Relaxed point defects in Pd8Zn2Se (P4/mmm)

Each is one defect in a periodic cell, named by the atoms that it adds and removes. Nearby atoms may have rearranged, and its site needn't be the most stable one. Unless it was free, the lattice is the bulk crystal's, which may come from another functional.

One Se vacancy (Pd64Se7Zn16), relaxed in r2SCAN:
87
Lattice="-7.8108 -7.8108 0 0 7.8108 11.0014 -15.6216 15.6216 22.0028" pbc="T T T"
Se -3.905 -3.905 0
Pd -7.811 -5.919 1.548
Pd -1.892 0 1.548
Pd -5.86 -3.914 1.637
Pd -3.897 -1.951 1.637
Pd -7.811 -3.937 3.544
Pd -3.873 0 3.544
Zn -5.858 -1.953 3.579
Zn -1.93 1.93 3.564
Pd -7.811 -1.954 5.479
Pd -5.857 0 5.479
Pd -3.905 1.948 5.501
Pd -1.948 3.905 5.501
Zn -9.74 -1.93 7.438
Zn -5.881 1.93 7.438
Pd -3.905 3.905 7.442
Pd -7.811 0 7.457
Pd -5.86 3.897 9.365
Pd -3.897 5.86 9.365
Pd -9.702 0 9.453
Pd -7.811 1.892 9.453
Se -7.811 3.825 11.001
Se -11.716 3.905 11.001
Se -7.811 7.811 11.001
Se -3.825 7.811 11.001
Pd -15.622 1.968 12.62
Pd -11.707 1.951 12.638
Pd -13.671 3.914 12.638
Pd -9.761 3.897 12.638
Pd -7.811 5.843 12.62
Pd -11.725 5.86 12.638
Pd -9.778 7.811 12.62
Pd -5.843 7.811 12.62
Pd -15.622 3.937 14.545
Pd -11.748 7.811 14.545
Pd -7.811 7.811 14.533
Pd -11.716 3.905 14.56
Zn -13.692 5.881 14.565
Zn -9.763 5.858 14.58
Zn -9.763 9.763 14.58
Zn -5.858 9.763 14.58
Pd -15.622 5.857 16.524
Pd -11.716 5.863 16.502
Pd -13.668 7.811 16.524
Pd -9.764 7.811 16.48
Pd -11.716 9.759 16.502
Pd -7.811 9.764 16.48
Pd -9.759 11.716 16.502
Pd -5.863 11.716 16.502
Zn -17.574 5.858 18.424
Zn -13.669 5.858 18.424
Zn -9.74 9.74 18.439
Zn -13.669 9.763 18.424
Pd -11.716 11.716 18.444
Pd -15.622 7.811 18.471
Pd -11.684 7.811 18.459
Pd -7.811 11.684 18.459
Pd -17.589 7.811 20.384
Pd -13.654 7.811 20.384
Pd -15.622 9.778 20.384
Pd -11.707 9.761 20.366
Pd -13.671 11.725 20.366
Pd -9.761 11.707 20.366
Pd -11.725 13.671 20.366
Pd -7.811 13.654 20.384
Se -15.622 11.797 22.003
Se -11.797 15.622 22.003
Pd -19.536 9.761 23.64
Pd -17.572 11.725 23.64
Pd -15.622 13.73 23.551
Pd -13.73 15.622 23.551
Pd -15.622 15.622 25.548
Pd -19.527 11.716 25.562
Zn -17.551 13.692 25.567
Zn -13.692 17.551 25.567
Pd -19.527 13.673 27.504
Pd -17.575 15.622 27.525
Pd -15.622 17.575 27.525
Pd -13.673 19.527 27.504
Zn -21.503 13.692 29.441
Zn -17.574 17.574 29.425
Pd -19.559 15.622 29.46
Pd -15.622 19.559 29.46
Pd -19.536 17.572 31.367
Pd -17.572 19.536 31.367
Pd -21.541 15.622 31.456
Pd -15.622 21.541 31.456
